Relaxed structures: amorphous Fe74P16Si10

A learned potential made each cell by melting and quenching, and DFT then relaxed it at 0 K.

A cell of the glass, with its volume free (Fe74P16Si10), relaxed in r2SCAN:
100
Lattice="10.5793 0 0 0 10.5793 0 0 0 10.5793" pbc="T T T"
Fe 7.248 9.615 0.035
Fe 4.954 10.466 0.236
Fe 2.715 0.572 0.327
P 6.138 7.107 0.383
Fe 1.991 7.111 0.58
Fe 4.686 2.467 0.741
Fe 0.564 3.435 0.798
Fe 8.01 5.602 0.792
Fe 9.096 7.811 1.031
Fe 5.459 5.008 1.123
Si 7.072 3.31 1.292
Fe 2.98 4.651 1.342
Fe 9.637 10.131 1.353
Fe 0.201 5.936 1.581
Fe 6.656 0.964 1.821
Fe 4.166 7.253 1.82
Fe 9.458 1.883 1.875
P 0.72 8.325 2.043
Fe 2.913 9.314 2.088
Fe 2.135 2.101 2.213
P 7.685 9.281 2.306
Fe 5.41 9.388 2.34
Si 4.235 0.836 2.368
Fe 9.222 4.192 2.407
Fe 6.55 7.126 2.592
P 1.096 4.17 2.777
Fe 5.045 3.135 3.027
P 4.486 5.518 3.139
Si 0.321 0.421 3.242
Fe 2.113 6.609 3.19
Fe 6.81 4.841 3.283
Fe 8.881 6.517 3.44
Fe 7.612 2.548 3.495
Fe 9.691 8.88 3.457
Fe 8.443 0.34 3.76
Fe 2.908 4.297 4.009
Fe 1.579 9.044 4.175
Fe 10.219 2.507 4.287
Fe 5.826 0.953 4.393
Si 3.45 2.071 4.447
Fe 4.328 7.829 4.392
Fe 6.58 9.024 4.37
Fe 3.79 10.204 4.385
Fe 0.314 5.014 4.615
Si 8.619 4.336 4.718
Si 0.147 7.313 4.844
Si 6.985 6.701 4.908
Fe 1.647 0.805 5.189
Si 5.889 3.122 5.293
Fe 4.994 5.41 5.317
Fe 10.19 10.18 5.639
Fe 2.377 6.89 5.692
Fe 8.52 8.447 5.737
Fe 8.252 2.089 5.777
Fe 1.577 3.083 5.938
P 7.565 10.506 5.861
P 2.923 4.787 6.128
Fe 9.134 6.169 6.141
Fe 2.507 9.399 6.393
Fe 5.361 9.657 6.453
Fe 3.926 1.179 6.642
P 10.561 1.713 6.628
Fe 7.034 4.854 6.551
Fe 9.701 3.847 6.695
P 4.187 7.794 6.842
Fe 0.349 8.026 6.983
Fe 6.388 1.431 7.158
Fe 6.559 7.178 7.223
Fe 0.939 5.511 7.361
Fe 5.363 3.542 7.658
Fe 4.099 5.711 7.808
P 8.966 7.623 7.833
Fe 7.531 9.517 7.913
Fe 2.782 3.455 7.951
Fe 1.767 1.192 8.154
Fe 8.925 1.349 8.16
P 7.679 3.295 8.152
P 1.11 9.587 8.295
Fe 8.724 5.367 8.504
Fe 2.406 7.548 8.512
Fe 3.421 9.97 8.57
Fe 0.327 3.234 8.693
P 5.649 10.547 8.676
Fe 4.262 1.784 9.018
Fe 5.292 8.249 9.028
Fe 6.285 5.474 9.175
Fe 9.58 9.522 9.247
Fe 10.543 7.129 9.566
Fe 7.784 7.501 9.603
Si 4.289 4.147 9.73
Fe 1.903 5.149 9.688
Fe 6.735 1.784 9.771
Fe 4.082 6.429 10.125
Si 2.337 2.723 10.173
Fe 8.755 3.222 10.199
P 10.13 5.003 10.205
P 8.7 0.886 10.389
Fe 0.374 1.192 10.382
P 3.468 8.709 10.493
Fe 1.124 9.328 10.554

A cell of the glass, with its volume free (Fe74P16Si10), relaxed in r2SCAN:
100
Lattice="10.5666 0 0 0 10.5666 0 0 0 10.5666" pbc="T T T"
Fe 3.713 0.38 0.149
Fe 8.792 7.035 0.103
Fe 7.732 4.638 0.319
Fe 3.78 3.045 0.378
P 7.676 0.545 0.675
Fe 5.753 6.507 0.761
Fe 1.776 9.324 0.867
P 3.381 7.534 1.146
Si 9.701 9.183 1.067
Fe 7.289 8.911 1.182
Fe 10.023 4.909 1.261
Si 1.857 4.247 1.446
Fe 8.855 2.399 1.455
Fe 1.731 1.632 1.649
Fe 0.17 7.271 1.712
Si 5.43 10.19 1.665
Fe 5.759 4.152 1.883
Fe 4.786 1.695 2.117
Fe 7.693 6.502 2.239
Fe 3.595 5.592 2.376
P 8.148 4.196 2.591
Fe 4.942 8.09 2.723
Fe 0.486 9.942 2.815
Fe 3.169 10.422 2.939
P 10.161 1.39 3.009
Fe 3.221 3.222 2.988
Fe 7.979 0.432 3.061
Fe 0.349 3.454 3.095
Fe 2.39 7.993 3.064
Fe 1.34 5.717 3.258
Fe 9.043 8.57 3.287
P 5.586 6.001 3.355
P 6.878 8.965 3.351
Fe 6.499 2.527 3.687
Fe 9.406 5.956 3.841
P 0.415 7.758 3.95
Fe 5.48 10.534 4.197
Fe 1.673 1.371 4.258
P 3.922 1.659 4.357
Fe 7.211 5.057 4.425
Fe 8.847 2.853 4.473
Fe 3.756 6.43 4.683
Fe 4.782 4.075 4.849
Si 3.726 8.852 4.759
Fe 2.293 4.258 4.893
Fe 1.44 9.52 5.018
P 0.104 4.669 5.069
Fe 5.82 7.831 5.119
Fe 9.766 0.254 5.17
Fe 7.786 9.214 5.383
Fe 7.38 1.044 5.477
Fe 1.645 6.758 5.729
Si 7.969 6.871 5.747
Fe 0.367 2.648 5.804
Fe 9.919 8.227 5.821
Fe 5.178 1.899 6.08
Si 7.003 3.431 6.064
Fe 3.327 0.038 6.29
Fe 5.859 5.744 6.404
P 1.189 0.696 6.585
Fe 2.876 2.633 6.573
Fe 8.946 4.773 6.608
Si 3.466 5.212 6.735
Fe 5.652 10.182 6.767
Fe 3.931 7.761 6.893
Fe 8.943 2.035 7.001
Fe 1.007 4.507 7.242
Fe 1.736 8.743 7.317
P 0.153 6.916 7.484
Fe 6.365 8.053 7.493
Si 7.975 10.245 7.467
Fe 5.288 3.76 7.707
Si 6.583 1.673 7.919
Fe 8.727 7.776 7.949
Fe 10.233 10.295 7.943
Fe 0.372 2.175 8.364
Fe 2.08 6.298 8.405
P 4.159 9.611 8.433
Fe 4.217 1.439 8.505
Fe 7.685 3.683 8.558
Fe 4.666 6.249 8.607
Fe 3.111 3.879 8.703
Fe 7.123 5.936 8.806
Fe 1.953 10.527 8.848
Fe 9.716 5.443 8.953
Fe 8.474 1.392 9.348
Fe 6.248 10.339 9.38
Fe 2.861 8.171 9.572
Fe 0.296 8.287 9.553
P 6.888 7.966 9.72
Fe 8.658 9.544 9.658
P 2.121 1.96 9.853
Fe 1.056 4.045 9.881
P 9.486 3.305 9.986
Si 5.486 4.493 9.995
Fe 6.054 2.19 10.346
Fe 0.199 0.452 10.496
Fe 3.276 5.602 10.532
P 0.953 6.262 10.452
Fe 4.904 8.718 10.563

A cell of the glass, with its volume free (Fe74P16Si10), relaxed in r2SCAN:
100
Lattice="10.541 0 0 0 10.541 0 0 0 10.541" pbc="T T T"
Fe 10.014 2.475 0.08
P 7.984 3.422 0.196
Fe 8.3 6.652 0.226
Fe 1.25 4.067 0.283
P 9.953 8.275 0.293
Fe 3.706 4.873 0.388
Fe 10.243 0.053 0.484
P 2.023 10.366 0.694
Fe 5.848 10.136 0.818
Fe 0.297 6.37 0.941
Fe 3.793 1.075 1.26
P 2.85 3.032 1.336
Fe 6.279 1.938 1.46
Si 8.091 0.23 1.583
Fe 7.084 4.649 1.746
Fe 6.528 7.527 1.656
Fe 9.641 4.47 1.818
Fe 1.02 1.61 1.934
P 4.985 5.914 1.858
Fe 2.59 6.759 1.878
Fe 3.572 9.102 1.886
Fe 8.548 2.363 2.249
Fe 0.888 8.885 2.162
Fe 4.739 3.692 2.372
Fe 8.89 8.674 2.416
Si 1.443 4.753 2.541
Si 8.412 6.395 2.729
P 5.724 9.201 2.866
Fe 9.919 0.375 3.246
Fe 2.334 0.087 3.407
Fe 4.724 1.358 3.405
Fe 0.427 6.744 3.366
Fe 4.603 7.353 3.549
Fe 6.936 0.348 3.614
Fe 2.524 2.833 3.625
Si 10.384 2.853 3.609
Si 6.66 2.973 3.7
Fe 6.294 5.456 3.822
Si 2.406 8.156 3.95
Fe 8.644 4.444 4.263
Fe 2.937 5.599 4.308
Fe 7.138 7.988 4.273
Fe 0.24 9.056 4.639
Fe 4.484 9.758 4.666
Fe 8.528 1.825 4.769
Fe 4.591 3.677 4.781
Fe 0.949 1.349 4.944
Fe 0.639 4.658 4.88
Si 8.52 9.889 4.937
P 9.502 6.503 5.065
Si 3.368 1.318 5.346
P 5.249 6.177 5.592
Fe 5.862 1.381 5.664
Fe 1.165 7.002 5.826
Fe 3.746 7.757 5.862
Fe 2.275 9.796 6.002
Fe 2.361 3.364 6.135
Fe 7.208 3.58 6.092
Fe 7.352 6.346 6.257
Fe 6.534 9.158 6.337
Fe 10.009 2.823 6.375
Fe 9.123 8.17 6.439
Fe 10.204 0.093 6.524
P 4.559 3.122 6.883
Fe 9.475 5.221 6.916
Fe 3.533 5.479 6.852
Fe 7.938 1.255 6.974
Si 1.272 5.174 7.241
P 0.704 8.667 7.174
P 4.289 9.587 7.213
Si 1.454 1.564 7.362
Fe 3.732 1.183 7.781
Fe 5.886 4.779 7.819
Fe 5.205 7.573 7.98
Fe 2.712 7.809 8.124
Fe 6.121 2.286 8.175
P 8.232 10.044 8.169
Fe 7.66 7.849 8.338
Fe 8.423 3.277 8.428
Fe 0.493 3.453 8.526
P 7.852 5.609 8.509
Fe 10.48 6.859 8.513
Fe 9.994 1.193 8.624
Fe 2.958 3.621 8.631
Fe 6.05 10.265 8.572
Fe 1.684 10.16 8.686
Fe 10.005 9.188 8.858
P 4.132 5.775 8.957
Fe 1.903 5.875 9.512
Fe 3.874 9.781 9.733
Fe 9.688 4.927 9.762
Fe 7.707 1.234 9.921
P 5.024 1.329 9.901
Fe 1.934 1.736 9.896
P 6.074 8.287 10.01
Fe 6.062 5.994 10.12
Fe 5.687 3.583 10.257
Fe 1.666 8.263 10.348
Fe 8.006 9.278 10.426
Fe 3.994 7.466 10.534

A cell of the glass, with its volume free (Fe74P16Si10), relaxed in r2SCAN:
100
Lattice="10.5501 0 0 0 10.5501 0 0 0 10.5501" pbc="T T T"
Fe 2.881 1.207 0.016
Fe 8.903 5.904 0.123
Fe 1.087 9.477 0.061
Fe 7.234 1.739 0.258
P 3.433 9.501 0.339
Fe 9.36 3.154 0.431
Fe 6.377 4.203 0.439
Si 2.499 5.414 0.394
Si 7.221 9.694 0.451
P 0.788 1.94 0.719
Fe 9.61 0.405 0.838
Fe 9.245 8.442 0.767
Fe 4.661 6.466 0.913
Fe 0.79 7.053 0.892
Si 4.897 2.19 1.053
Fe 7.052 7.186 1.19
Fe 5.229 8.946 1.639
Fe 0.46 4.66 1.699
Fe 2.519 2.878 1.881
Fe 4.316 4.342 1.963
Fe 2.706 8.293 2.187
Fe 1.365 0.438 2.301
Fe 3.73 0.368 2.291
Fe 6.27 0.618 2.32
Si 8.389 1.873 2.313
Si 9.49 6.527 2.322
Fe 8.435 4.363 2.372
Si 0.313 8.962 2.412
P 6.238 5.267 2.461
Fe 6.416 3.025 2.678
Fe 2.557 5.684 2.747
Fe 10.529 2.539 2.911
Fe 7.337 8.929 2.911
Fe 9.421 0.001 3.256
Fe 5.053 7.123 3.322
Fe 0.885 7.096 3.616
Fe 4.321 2.38 3.667
Fe 7.565 6.494 3.652
P 1.706 3.857 3.824
Si 5.037 9.669 3.908
Fe 2.194 1.638 4.202
Fe 9.262 8.027 4.191
Fe 9.921 4.971 4.288
Fe 2.327 9.62 4.287
Fe 4.399 4.779 4.392
P 3.035 7.227 4.441
P 6.417 1.971 4.622
P 0.18 0.916 4.734
Fe 8.716 2.207 4.766
Fe 7.067 4.162 4.83
P 8.402 9.922 5.056
Fe 6.707 8.32 5.239
Fe 1.827 5.469 5.362
P 5.995 6.161 5.435
Fe 0.361 3.044 5.638
Fe 0.141 9.344 5.64
P 10.491 7.045 5.747
Fe 3.961 0.542 5.786
Fe 4.251 8.518 5.826
Fe 6.523 0.147 5.874
Fe 8.28 6.283 5.901
Fe 2.851 3.237 5.975
Fe 5.191 2.69 6.314
Si 8.789 4.041 6.429
Fe 1.684 0.543 6.51
Fe 3.941 5.865 6.552
Fe 1.894 7.737 6.727
Fe 9.582 0.709 6.996
Fe 8.529 8.622 7.049
Fe 7.475 2.206 7.139
Fe 0.106 5.322 7.05
Fe 6.474 4.673 7.309
Fe 6.229 7.082 7.504
P 1.341 2.565 7.637
Fe 5.672 9.297 7.638
P 5.3 0.892 7.769
P 4.181 4.01 7.853
P 3.934 7.716 7.939
Si 0.82 9.417 8.01
Fe 3.34 1.894 8.206
Fe 9.922 3.138 8.185
Fe 8.583 6.045 8.186
Fe 2.091 5.564 8.361
Fe 3.175 9.982 8.524
Fe 7.298 0.127 8.639
Fe 10.526 7.375 9.026
Fe 0.791 0.961 9.113
Fe 5.748 2.681 9.052
Fe 4.409 5.843 9.145
P 8.929 1.521 9.229
Fe 7.908 3.881 9.177
Fe 7.791 8.044 9.324
Fe 9.441 9.763 9.252
P 10.432 4.95 9.402
Si 6.647 6.039 9.624
Fe 1.445 3.452 9.833
Fe 2.53 7.646 9.758
Fe 5.3 8.258 9.845
Fe 5.193 0.283 10.145
Fe 3.836 3.718 10.123
